Relaxed structures: Imm2 Cu2GeTe3(101) on Pmn21 Cu2MgSiSe4(110)

3 cells of Cu2GeTe3(101) on 2 of Cu2MgSiSe4(110), with [31-3] along [1-11]; the film is strained by +3.1% and −4.5% in the plane and +0.7% along its normal. The learned potential PET-MAD placed the film on the substrate, for up to three pairs of terminations. DFT then relaxed up to 6 Å on each side of the interface, with the rest of the substrate held and the rest of the film rigid, and the same atoms of each slab alone.

The interface (64 Cu, 12 Ge, 20 Mg, 80 Se, 20 Si and 36 Te atoms), relaxed in r2SCAN+rVV10:
232
Lattice="6.4949 10.4114 0 -6.4949 10.4114 0 0 0 51.2" pbc="T T F"
Se -2.625 6.82 6.617
Se 3.87 6.82 6.617
Se -5.596 9.459 7.189
Se 0.899 9.459 7.189
Mg -0.375 7.321 7.642
Mg -0.375 17.733 7.642
Cu -3.374 8.767 7.673
Cu 3.121 8.767 7.673
Se -2.544 13.762 7.769
Se 3.951 13.762 7.769
Si -3.238 5.425 8.316
Si 3.256 5.425 8.316
Se 0.945 5.288 8.369
Se 0.945 15.699 8.369
Cu -0.397 3.316 8.575
Cu -0.397 13.727 8.575
Se -2.199 10.219 9.098
Se 4.296 10.219 9.098
Si 0.104 10.106 9.208
Si 0.104 20.517 9.208
Se 0.978 1.758 9.617
Se 0.978 12.169 9.617
Cu -3.067 12.434 9.647
Cu 3.428 12.434 9.647
Cu -0.006 6.362 10.312
Cu -0.006 16.774 10.312
Se -2.422 6.179 10.369
Se -2.422 16.59 10.369
Mg -3.174 8.623 10.866
Se 0.73 8.609 10.851
Mg 3.321 8.623 10.866
Se 0.73 19.02 10.851
Mg 0.078 2.631 11.842
Mg 0.078 13.043 11.842
Se -2.503 13.007 11.884
Se 3.992 13.007 11.884
Cu -3.251 15.265 12.249
Cu 3.244 15.265 12.249
Se 0.858 5.069 12.253
Se 0.857 15.48 12.253
Cu -0.004 9.427 12.989
Cu -0.004 19.838 12.989
Se -2.39 9.465 13.201
Se 4.105 9.465 13.201
Si -3.191 11.588 13.545
Si 3.304 11.588 13.545
Se -5.485 11.503 13.644
Se 1.01 11.503 13.644
Se -2.237 5.825 14.198
Se -2.237 16.236 14.198
Si 0.057 5.74 14.297
Si 0.057 16.151 14.297
Se 0.857 7.864 14.641
Se 0.858 18.275 14.641
Cu -3.251 7.901 14.853
Cu 3.244 7.901 14.853
Cu -0.004 2.063 15.593
Se -2.39 12.259 15.589
Se 4.105 12.259 15.589
Cu -0.004 12.475 15.593
Se 0.745 4.321 15.958
Mg -3.17 14.697 16
Se 0.745 14.732 15.958
Mg 3.325 14.697 16
Se -2.503 8.615 17.026
Se 3.992 8.615 17.026
Mg 0.078 8.65 16.984
Mg 0.078 19.062 16.984
Cu -3.251 10.872 17.391
Cu 3.244 10.872 17.391
Se -5.637 11.088 17.395
Se 0.857 11.088 17.395
Cu -0.004 5.034 18.131
Cu -0.004 15.446 18.131
Se -2.39 5.072 18.343
Se -2.39 15.483 18.343
Si -3.191 7.195 18.687
Si 3.304 7.195 18.687
Se 1.01 7.111 18.786
Se 1.01 17.522 18.786
Se -2.237 11.843 19.34
Se 4.258 11.843 19.34
Si 0.057 1.347 19.439
Si 0.057 11.759 19.439
Se 0.858 3.471 19.782
Se 0.857 13.882 19.782
Cu -3.251 13.92 19.995
Cu 3.244 13.92 19.995
Se -2.39 7.866 20.731
Se 4.105 7.866 20.731
Cu -0.004 8.082 20.735
Cu -0.004 18.493 20.735
Se -5.75 10.339 21.1
Mg -3.17 10.304 21.142
Se 0.745 10.339 21.1
Mg 3.325 10.304 21.142
Mg 0.078 4.258 22.126
Mg 0.078 14.669 22.126
Se -2.503 4.222 22.167
Se -2.503 14.633 22.167
Cu -3.251 6.479 22.533
Cu 3.244 6.479 22.533
Se 0.857 6.695 22.537
Se 0.857 17.106 22.537
Cu -0.004 0.641 23.273
Cu -0.004 11.053 23.273
Se -2.39 11.091 23.485
Se 4.105 11.091 23.485
Si -3.191 13.214 23.829
Si 3.304 13.214 23.829
Se 1.01 2.718 23.928
Se 1.01 13.129 23.928
Se -2.237 7.451 24.482
Se 4.258 7.451 24.482
Si 0.057 7.366 24.581
Si 0.057 17.777 24.581
Se -5.637 9.489 24.924
Se 0.858 9.489 24.924
Cu -3.251 9.527 25.137
Cu 3.244 9.527 25.137
Cu -0.004 3.689 25.877
Se -2.39 13.885 25.872
Se 4.105 13.885 25.872
Cu -0.004 14.101 25.877
Mg -3.163 5.914 26.311
Se 0.72 5.949 26.271
Mg 3.302 5.896 26.271
Se 0.744 16.36 26.255
Mg -6.396 10.399 27.237
Se -2.497 10.284 27.281
Mg 0.107 10.267 27.28
Se 4.012 10.26 27.273
Se 0.869 2.421 27.699
Cu -3.259 12.531 27.689
Cu 3.247 12.509 27.716
Se 0.855 12.735 27.66
Cu -0.002 17.053 28.453
Cu 0.07 6.494 28.559
Se 4.091 6.604 28.626
Se -2.341 6.721 28.675
Si -3.225 8.816 28.874
Si 3.425 8.763 28.917
Se 1.109 8.63 28.994
Se 0.999 19.174 28.983
Se 4.278 13.571 29.604
Se -2.277 13.659 29.568
Si 0.019 13.52 29.653
Si 0.089 3.057 29.774
Cu 3.03 15.521 30.026
Se 0.737 15.587 30.245
Se 0.719 5.143 30.462
Cu 0.083 10.024 30.488
Cu 3.196 5.259 30.563
Se -2.248 9.756 30.775
Mg 3.233 11.674 30.92
Se 4.168 9.322 30.965
Cu 0.102 19.824 31.147
Se 0.812 1.433 31.204
Se 0.671 12.105 31.318
Mg -3.135 12.153 31.395
Cu 1.582 15.683 32.645
Cu -0.473 5.353 32.724
Ge -2.688 16.048 32.828
Te 1.345 18.257 32.827
Ge -2.785 9.004 33.141
Ge 3.827 12.415 33.352
Cu -5.032 12.503 33.448
Cu -0.551 12.539 33.416
Cu -0.657 19.522 33.587
Te -2.721 4.566 33.814
Te -0.569 7.711 33.829
Cu 1.532 9.021 33.922
Te -0.541 14.982 34.01
Te 1.609 4.519 34.054
Te 3.739 7.89 34.209
Te -2.748 11.465 34.165
Te -0.569 0.993 34.544
Te 1.564 11.447 34.483
Cu -2.792 4.685 36.426
Cu -0.633 7.852 36.417
Ge -4.881 8.114 36.401
Cu -0.557 14.998 36.565
Ge 1.68 4.559 36.728
Cu 3.7 7.885 36.734
Cu -2.749 11.489 36.771
Cu -0.588 1.088 37.033
Ge 1.663 11.562 37.072
Te -0.702 3.52 37.509
Te -0.634 10.248 37.519
Te -0.572 17.357 37.546
Te -2.758 6.966 37.561
Te 1.492 6.987 37.581
Te -4.888 10.445 37.641
Te -2.612 13.85 37.591
Te 1.618 14.089 37.581
Te 3.824 10.228 37.673
Cu -2.76 6.956 40.131
Cu 1.552 6.982 40.136
Cu 3.735 10.427 40.131
Cu -4.943 10.453 40.136
Cu -2.76 13.897 40.131
Cu 1.552 13.923 40.136
Ge -0.494 3.573 40.208
Ge -0.494 10.514 40.208
Ge -0.494 17.455 40.208
Te -2.782 9.349 40.98
Te 3.713 12.82 40.98
Te -2.782 16.29 40.98
Te -0.589 6.006 41.057
Te 1.653 9.327 41.085
Te 5.906 9.477 41.057
Te -4.842 12.798 41.085
Te -0.589 12.947 41.057
Te 1.653 16.268 41.085
Cu 1.569 2.527 43.636
Cu -0.526 5.987 43.62
Cu 1.569 9.468 43.636
Cu -0.526 12.928 43.62
Cu 1.569 16.409 43.636
Cu -0.526 19.868 43.62
Ge -2.688 9.491 43.706
Ge 3.807 12.961 43.706
Ge -2.688 16.432 43.706
Te -2.728 4.997 44.505
Te 3.767 8.467 44.505
Te -2.728 11.937 44.505
Te -0.534 1.398 44.586
Te 1.615 4.898 44.551
Te -0.534 8.339 44.586
Te -4.88 8.368 44.551
Te 1.615 11.839 44.551
Te -0.534 15.28 44.586

The strained slab of Imm2 Cu2GeTe3(101) alone (24 Cu, 12 Ge and 36 Te atoms), relaxed in r2SCAN+rVV10:
72
Lattice="6.4949 10.4114 0 -6.4949 10.4114 0 0 0 25.6" pbc="T T F"
Te 1.212 17.976 6.763
Ge 3.459 12.138 7.228
Ge -3 15.495 7.176
Cu 1.248 15.722 7.806
Cu -0.742 19.029 7.904
Te 3.474 7.577 8.13
Te -3.194 11.056 8.095
Te -1.009 7.726 8.251
Te 5.606 11.049 8.426
Te -0.838 14.495 8.432
Te 3.38 14.551 8.389
Cu -0.907 5.269 8.507
Ge -3.581 8.482 8.499
Te 1.325 4.116 8.627
Te 1.325 10.95 8.66
Cu -0.984 12.001 8.785
Cu 1.381 8.426 9.336
Cu -5.176 12.025 9.305
Cu -2.844 11.62 10.648
Cu 3.713 8.011 10.681
Cu -0.625 7.995 10.793
Ge -4.633 8.174 10.813
Cu -0.592 1.067 10.918
Cu -2.815 4.544 10.892
Cu -0.601 15.039 10.911
Ge 1.622 4.637 11.147
Ge 1.64 11.545 11.166
Te -0.533 17.456 11.611
Te -0.702 3.441 11.835
Te 1.564 7.131 11.846
Te -0.733 10.431 11.778
Te -2.656 6.874 11.911
Te 3.835 10.289 11.891
Te -4.877 10.554 11.858
Te -2.671 13.868 11.894
Te 1.522 14.031 11.897
Cu -2.804 6.989 14.401
Cu 1.508 7.015 14.407
Cu -4.987 10.485 14.407
Cu 3.691 10.459 14.401
Cu -2.804 13.93 14.401
Cu 1.508 13.956 14.407
Ge -0.538 3.605 14.479
Ge -0.538 10.546 14.479
Ge -0.538 17.487 14.479
Te 3.669 5.911 15.25
Te -2.826 9.382 15.25
Te 3.669 12.852 15.25
Te -0.633 6.039 15.327
Te 5.862 9.509 15.327
Te -0.633 12.98 15.327
Te 1.609 9.36 15.356
Te -4.886 12.83 15.356
Te 1.609 16.301 15.356
Cu 1.525 2.559 17.906
Cu -0.57 6.019 17.891
Cu 1.525 9.5 17.906
Cu -0.57 12.96 17.891
Cu 1.525 16.441 17.906
Cu -0.57 19.901 17.891
Ge 3.763 6.053 17.977
Ge -2.732 9.524 17.977
Ge 3.763 12.994 17.977
Te 1.571 4.93 18.821
Te -2.772 5.029 18.776
Te -4.924 8.401 18.821
Te 3.723 8.499 18.776
Te 1.571 11.871 18.821
Te -2.772 11.97 18.776
Te -0.579 1.43 18.856
Te -0.578 8.371 18.856
Te -0.579 15.312 18.856
